Relaxed surfaces of Mo2V2O11 (P-1)

Miller indices refer to the conventional cell with roughly a = 5.4 Å, b = 5.4 Å, c = 13.2 Å, alpha = 95.0°, beta = 95.2°, gamma = 94.2°. A slab's termination, or an adsorbate's site, needn't be the most stable one. Unless it was free, the lattice is the bulk crystal's, which may come from another functional.

A (1-10) slab (12 Mo, 66 O and 12 V atoms), relaxed in r2SCAN+rVV10:
90
Lattice="7.3669 0 0 -1.6991 12.9674 0 0 0 26.5563" pbc="T T F"
O 0.061 7.61 7.087
O 3.76 7.645 7.101
O 2.103 1.714 7.21
O 5.013 1.774 7.212
V 0.066 7.654 8.645
V 3.753 7.665 8.659
Mo 1.72 1.829 8.825
Mo 5.3 1.816 8.848
O -0.057 1.917 8.806
O 0.096 9.418 8.991
O 3.815 9.417 9.044
O 2.054 11.21 9.033
O 1.948 3.715 9.094
O 5.49 3.71 9.102
O 1.911 7.282 9.057
O 5.606 7.273 9.062
O 3.991 12.874 9.11
O 0.076 5.717 9.171
O 3.757 5.757 9.181
O -0.016 12.871 9.23
O 3.637 1.706 9.533
V 1.932 5.4 9.618
V 5.609 5.395 9.615
Mo 0.42 11.14 9.694
Mo 3.994 11.151 9.764
O 5.734 11.008 9.924
O 5.846 1.757 11.205
O 1.356 1.867 11.214
O 1.931 5.367 11.195
O 5.614 5.368 11.191
O 3.76 7.727 11.267
O 0.093 7.757 11.275
O 0.698 11.063 11.372
O 3.481 11.189 11.394
O 3.647 2.051 12.709
Mo 5.382 1.867 12.845
V 3.772 7.669 12.848
Mo 1.609 1.861 12.9
V 0.078 7.687 12.855
O 5.751 11.356 13.007
O 2.078 0.054 13.202
O 5.702 3.692 13.214
O 1.945 7.341 13.246
O 5.618 7.285 13.228
O 1.795 3.705 13.257
O 3.777 5.733 13.31
O 0.104 5.789 13.328
O 0.02 9.382 13.342
O 3.926 9.369 13.3
O 5.343 0.053 13.355
O -0.03 1.718 13.55
V 1.949 5.405 13.709
V 5.644 5.387 13.701
Mo 0.339 11.207 13.711
Mo 4.112 11.214 13.656
O 2.075 11.023 13.847
O 2.24 1.885 15.162
O 5.024 2.011 15.184
O 1.961 5.347 15.289
O 5.628 5.317 15.282
O 4.365 11.207 15.342
O 0.108 7.706 15.366
O 3.79 7.707 15.361
O -0.125 11.317 15.351
O -0.012 2.066 16.632
Mo 1.727 1.923 16.792
Mo 5.301 1.934 16.863
V 0.112 7.679 16.942
V 3.789 7.674 16.938
O 2.085 11.368 17.023
O 5.737 0.204 17.327
O 1.73 0.2 17.447
O 1.965 7.317 17.375
O 5.646 7.357 17.385
O 3.668 1.864 17.523
O 1.906 3.657 17.512
O 0.115 5.801 17.494
O 3.81 5.792 17.499
O 0.231 9.364 17.454
O 3.774 9.359 17.462
O 5.625 3.656 17.566
Mo 4.001 11.246 17.731
Mo 0.422 11.258 17.708
O 5.778 11.157 17.751
V 1.968 5.409 17.897
V 5.655 5.42 17.911
O 0.708 11.301 19.344
O 3.618 11.36 19.346
O 1.962 5.429 19.456
O 5.66 5.465 19.469

A (1-10) slab (20 Mo, 110 O and 20 V atoms), relaxed in r2SCAN+rVV10 with the first 56 atoms held:
150
Lattice="7.3669 0 0 -1.6991 12.9674 0 0 0 34.5099" pbc="T T F"
O 3.777 5.718 13.328
O 5.292 0.047 13.423
O 1.777 3.68 13.387
O -0.039 1.657 13.611
Mo 4.136 11.217 13.602
V 1.95 5.411 13.694
V 5.652 5.384 13.681
Mo 0.361 11.219 13.652
O 2.084 10.988 13.808
O 2.185 1.756 15.244
O 5.005 1.995 15.251
O 1.946 5.449 15.275
O 5.651 5.353 15.267
O 0.119 7.679 15.258
O 3.781 7.775 15.267
O 4.426 11.133 15.282
O -0.12 11.372 15.289
O -0.019 2.14 16.725
V 0.115 7.717 16.839
Mo 1.704 1.908 16.881
Mo 5.296 1.911 16.931
V 3.779 7.744 16.852
O 2.103 11.47 16.922
O 5.839 0.113 17.11
O 0.288 9.447 17.146
O 2.077 3.723 17.233
O 1.96 7.344 17.227
O 5.655 7.409 17.205
O 0.12 5.772 17.305
O 3.815 5.837 17.282
O 3.698 9.458 17.277
O 1.635 0.1 17.4
O 5.487 3.734 17.364
O 3.672 1.71 17.588
Mo 0.479 11.27 17.579
Mo 4.071 11.272 17.629
V 1.996 5.437 17.658
V 5.66 5.464 17.671
O 5.794 11.041 17.785
O 5.895 1.809 19.22
O 1.349 2.048 19.227
O 1.994 5.406 19.243
O 3.829 7.732 19.234
O 0.124 7.828 19.243
O 5.656 5.502 19.252
O 0.77 11.186 19.259
O 3.59 11.425 19.266
O 3.691 2.193 20.702
V 0.123 7.797 20.828
V 3.825 7.77 20.816
Mo 1.639 1.964 20.908
Mo 5.414 1.962 20.858
O 5.814 11.524 20.899
O 2.183 0.166 21.087
O 3.998 9.501 21.122
O 1.998 7.462 21.182
O 0.06 7.566 7.118
O 3.741 7.636 7.139
O 2.071 1.686 7.245
O 4.989 1.801 7.232
V 0.058 7.633 8.676
V 3.739 7.653 8.698
Mo 1.7 1.819 8.861
Mo 5.28 1.818 8.867
O -0.076 1.922 8.85
O 0.09 9.41 8.981
O 2.038 11.219 9
O 1.941 3.712 9.095
O 5.476 3.706 9.135
O 1.9 7.262 9.096
O 5.597 7.26 9.087
O 3.784 9.41 9.076
O 3.983 12.874 9.073
O 0.066 5.7 9.217
O 3.747 5.74 9.207
O -0.027 12.878 9.289
O 3.623 1.704 9.562
V 5.598 5.386 9.649
V 1.927 5.379 9.653
Mo 0.416 11.126 9.682
Mo 3.984 11.162 9.744
O 5.723 11.005 9.895
O 1.938 5.306 11.231
O 5.593 5.346 11.226
O 3.765 7.673 11.24
O 5.817 1.717 11.255
O 1.332 1.939 11.266
O 0.083 7.767 11.257
O 0.714 11.015 11.353
O 3.474 11.253 11.372
O 3.636 2.084 12.772
V 0.073 7.696 12.841
V 3.773 7.667 12.825
Mo 5.364 1.857 12.898
O 5.757 11.415 12.937
Mo 1.59 1.858 12.951
O 2.125 0.054 13.126
O 1.946 7.348 13.199
O 5.616 7.276 13.2
O 3.953 9.382 13.187
O 5.734 3.674 13.25
O 0.106 5.785 13.284
O -0.017 9.397 13.315
O 5.792 3.784 21.195
O 5.669 7.396 21.226
O 1.822 3.799 21.322
O 3.829 5.833 21.311
O 0.159 5.905 21.31
O 0.041 9.507 21.26
O 5.349 0.159 21.384
O 0.018 1.766 21.573
Mo 0.411 11.323 21.612
Mo 4.185 11.323 21.559
V 2.002 5.514 21.685
V 5.702 5.484 21.669
O 2.139 11.096 21.738
O 2.301 1.927 23.138
O 5.061 2.166 23.157
O 4.443 11.242 23.244
O 5.692 5.414 23.253
O 2.011 5.508 23.27
O 0.182 7.834 23.284
O 3.837 7.875 23.278
O -0.042 11.463 23.255
O 0.052 2.176 24.615
Mo 1.791 2.019 24.766
Mo 5.359 2.055 24.828
V 0.177 7.795 24.861
V 3.848 7.802 24.857
O 2.152 11.477 24.948
O 5.802 0.303 25.221
O 2.028 7.44 25.303
O 5.709 7.481 25.293
O 1.792 0.307 25.437
O 1.991 3.77 25.434
O 0.178 5.921 25.423
O 3.875 5.919 25.414
O 0.299 9.475 25.375
O 3.834 9.469 25.415
O 3.737 1.961 25.51
O 5.685 3.771 25.529
Mo 0.495 11.363 25.643
Mo 4.075 11.362 25.649
O 5.851 11.259 25.66
V 2.036 5.527 25.811
V 5.717 5.548 25.834
O 0.786 11.38 27.278
O 3.704 11.495 27.265
O 2.034 5.545 27.371
O 5.715 5.615 27.392
